Relaxed surfaces of MgIn4N5 (I-4)

Miller indices refer to the conventional cell with roughly a = 7.8 Å, c = 4.9 Å. A slab's termination, or an adsorbate's site, needn't be the most stable one. Unless it was free, the lattice is the bulk crystal's, which may come from another functional.

A (211) slab (16 In, 4 Mg and 20 N atoms), relaxed in r2SCAN+rVV10 with the first 10 atoms held:
40
Lattice="6.0428 0 0 -3.0064 8.7133 0 0 0 25.7271" pbc="T T F"
In 5.063 1.755 12.159
In 2.004 3.514 12.151
Mg -1.002 5.235 12.166
In 2.025 6.972 12.195
In -1.015 8.698 12.159
N 6.035 0.006 12.927
N 3.021 1.748 12.878
N -0.017 3.534 12.864
N 3.075 5.228 12.863
N -0.013 6.936 12.856
N -1.436 8.484 5.945
N -1.767 7.759 6.694
N 3.138 1.751 7.993
In 4.014 0.207 9.21
In 4.022 3.303 9.204
Mg 1.272 1.751 9.296
In 0.958 5.217 9.568
In -2.03 6.978 9.555
N 1.933 7.06 9.812
N -1.099 5.138 9.859
N 5.31 1.747 9.993
N 2.025 3.525 10.007
N -0.987 8.685 10.014
Mg -0.003 0.015 14.964
In 3.053 1.767 15.032
In -0.01 3.463 15.008
In 3.054 5.25 15.022
In -0.031 6.971 14.976
N 0.987 1.675 15.668
N -2.053 7.058 15.714
N 1.07 8.708 15.703
N 4.044 3.496 15.848
N 1.018 5.249 15.81
In 1.35 1.481 17.749
In 1.387 8.127 17.673
Mg 3.655 3.9 17.822
In -1.786 7.221 17.841
In 0.629 4.813 17.907
N 1.887 3.292 18.545
N -1.234 5.378 18.571

A (211) slab (16 In, 4 Mg and 20 N atoms), relaxed in r2SCAN+rVV10 with the first 20 atoms held:
40
Lattice="6.0428 0 0 -3.0064 8.7133 0 0 0 23.6582" pbc="T T F"
Mg 0 0 10.032
In -0.013 3.464 10.025
In 3.059 5.233 10.026
In 0 6.993 10.017
In 3.027 1.737 10.061
N 0.989 1.701 10.723
N 1.017 5.226 10.744
N -2.022 7.013 10.731
N 1.071 8.707 10.729
N 4.03 3.484 10.794
In 1.002 1.758 12.864
Mg 4.038 3.478 12.88
In 1.023 5.216 12.909
In -2.017 6.942 12.872
In 1.055 8.711 12.873
N 5.023 1.778 13.578
N 2.073 3.472 13.576
N -1.015 5.18 13.57
N 2.026 6.963 13.641
N -0.987 8.705 13.591
In 5.073 1.779 6.959
In 2.004 0.015 7.397
In 1.993 3.509 7.372
Mg -0.997 5.215 7.385
In 2.027 7.005 7.417
N 3.084 5.245 7.711
N -0.024 6.924 7.693
N -0.021 0.06 7.84
N 3.072 1.764 7.757
N -0.037 3.522 7.76
Mg 2.034 6.953 15.747
In 5.033 1.723 15.766
In 2.038 3.475 15.769
In -1.001 5.212 15.759
In -0.989 8.681 15.799
N 0.074 6.939 16.149
N 3.013 8.657 16.142
N 3.013 5.255 16.167
N 3.02 1.721 16.294
N 0.014 3.463 16.259

A (132) slab (24 In, 6 Mg and 30 N atoms), relaxed in r2SCAN+rVV10 with the first 20 atoms held:
60
Lattice="6.0428 0 0 -2.0342 14.2358 0 0 0 23.1364" pbc="T T F"
In 6.02 0.002 10.7
N 2.019 0.72 10.695
In 2.014 2.885 10.69
N 4.051 3.546 10.655
In 4.039 5.688 10.717
N 0.017 6.401 10.738
In 0.013 8.543 10.673
N 2.012 9.311 10.696
Mg 2.004 11.397 10.695
N 3.97 12.094 10.69
In 5.053 2.844 12.416
N 1.01 3.613 12.438
Mg 1.002 5.699 12.438
N 2.968 6.395 12.433
In 2.984 8.539 12.442
N -1.017 9.258 12.438
In -1.023 11.422 12.432
N 1.015 12.083 12.398
N 5.058 0.703 12.481
In 1.003 14.225 12.46
N 2.02 0.717 7.141
N 4.003 3.563 7.242
N 4.007 12.124 7.164
N -0.057 6.543 7.252
Mg 0.07 8.505 7.338
N 1.88 9.281 7.251
In 2.146 2.752 7.399
In 4.214 5.568 7.377
In 2.149 11.289 7.415
In -1.89 14.162 7.387
In 3.053 0.005 8.92
N 5.032 0.787 8.93
Mg 5.039 2.85 8.928
N 0.936 3.569 8.93
In 0.983 5.71 8.932
N 3.01 6.417 8.932
In 3.008 8.569 8.923
N -1.004 9.248 8.895
In -1.007 11.381 8.949
N 1 12.114 8.982
N -0.003 6.397 14.145
N 1.95 0.706 14.202
In 1.999 2.836 14.19
N 4.014 3.578 14.21
In 4.018 5.737 14.204
In -0.013 8.529 14.231
N 2.006 9.246 14.24
In 2.013 11.38 14.182
N 3.998 12.171 14.194
Mg -2.028 14.234 14.207
In 1.161 5.59 15.713
In -0.892 11.293 15.734
In 1.124 14.131 15.741
In 5.196 2.72 15.764
Mg 3.079 8.499 15.796
N 5.015 0.707 15.886
N 2.952 6.533 15.879
N -1.157 9.282 15.875
N 1.005 3.567 15.997
N 0.978 12.096 15.976

A (210) slab (24 In, 6 Mg and 30 N atoms), relaxed in r2SCAN+rVV10:
60
Lattice="4.9217 0 0 0 17.4526 0 0 0 23.1435" pbc="T T F"
N 3.674 13.967 7.136
N 3.659 -0.001 7.159
N 3.672 3.49 7.234
N 3.566 10.403 7.245
N 3.535 7.04 7.259
Mg 2.53 8.73 7.345
In 2.625 1.758 7.394
In 2.64 5.223 7.429
In 2.653 12.209 7.382
In 2.613 15.706 7.407
In 4.917 0.006 8.946
N 1.175 1.782 8.936
Mg 0.009 3.486 8.913
In 4.91 6.99 8.898
N 1.233 8.72 8.905
In 4.888 10.431 8.928
N 1.196 12.211 8.942
In 4.906 13.983 8.942
N 1.17 5.199 8.962
N 1.22 15.712 8.984
N 3.712 3.488 10.626
In 2.456 1.742 10.693
In 2.428 5.209 10.735
N 3.675 6.979 10.696
In 2.426 8.753 10.709
N 3.707 10.474 10.732
N 3.631 14 10.677
Mg 2.44 15.711 10.717
N 3.648 17.412 10.689
In 2.445 12.209 10.755
N 1.214 1.747 12.448
In 4.889 3.517 12.408
Mg 4.901 10.468 12.427
In 4.906 13.97 12.388
N 1.246 15.705 12.412
In 4.887 17.426 12.435
N 1.251 5.238 12.518
In 4.917 6.984 12.45
N 1.187 8.766 12.454
N 1.171 12.179 12.467
N 3.694 0.006 14.239
In 2.449 1.736 14.245
N 3.631 3.527 14.182
Mg 2.47 5.24 14.231
N 3.636 6.945 14.208
In 2.456 8.72 14.197
N 3.681 10.467 14.159
In 2.445 12.196 14.202
N 3.657 13.967 14.201
In 2.427 15.748 14.216
In 0.179 3.503 15.715
In 0.164 6.968 15.75
In 0.152 10.473 15.737
In 0.192 13.97 15.761
Mg 0.069 17.449 15.799
N 1.074 1.687 15.885
N 1.211 5.237 15.909
N 1.105 15.776 15.898
N 1.198 8.727 15.984
N 1.213 12.212 16.008

A (321) slab (24 In, 6 Mg and 30 N atoms), relaxed in r2SCAN+rVV10 with the first 22 atoms held:
60
Lattice="6.0428 0 0 1.032 12.5198 0 0 0 26.1242" pbc="T T F"
N 4.077 0.152 11.028
In 1.055 9.129 11.133
N 2.017 11.022 11.415
In 4.026 7.406 11.535
N 5.056 9.286 11.834
In 1.023 5.733 11.963
Mg 4.038 4.035 12.33
N 2.026 7.601 12.279
N 5.028 5.849 12.615
In 1.002 2.356 12.706
N 2.073 4.187 13.01
In 4.061 0.644 13.115
N 5.023 2.537 13.396
In 2.021 11.441 13.516
N 2.019 0.801 13.816
In 5.061 9.768 13.944
Mg 2.034 8.069 14.311
N 6.065 11.636 14.26
N 3.023 9.883 14.596
In 5.04 6.391 14.687
N 6.111 8.221 14.991
In 2.057 4.679 15.096
In 5.045 1.41 7.387
N 6.086 3.159 7.371
N 3.021 1.345 7.82
In 3.049 12.097 7.853
In 6.025 10.359 8.25
N 7.035 12.152 8.176
Mg 3.022 8.579 8.582
N 3.973 10.325 8.556
In 6.055 6.852 8.935
N 1.047 8.667 8.888
N 4.005 6.979 9.267
In 3.1 5.079 9.355
In 6.117 3.363 9.484
N 1.056 5.277 9.78
In 3.039 1.723 9.994
N 4.109 3.559 10.283
Mg 6.039 0.054 10.432
N 1.013 1.823 10.617
In 4.035 10.87 10.82
N 3.018 6.561 15.334
In 4.974 3.003 15.465
N 6.06 4.829 15.829
In 2.054 1.251 15.895
N 3.002 3.139 16.298
Mg 6.058 12.085 16.294
N 5.988 1.354 16.507
In 3.077 10.42 16.724
N 4.114 12.223 16.818
In 6.142 8.699 17.124
N 1.033 10.551 17.116
In 3.097 6.975 17.485
N 4.098 8.796 17.568
In 6.077 5.296 18.043
N 1.079 7.087 18.028
Mg 2.83 3.78 18.236
In 0.225 2.153 18.325
N 4.035 5.315 18.359
N 1.046 3.726 19.171
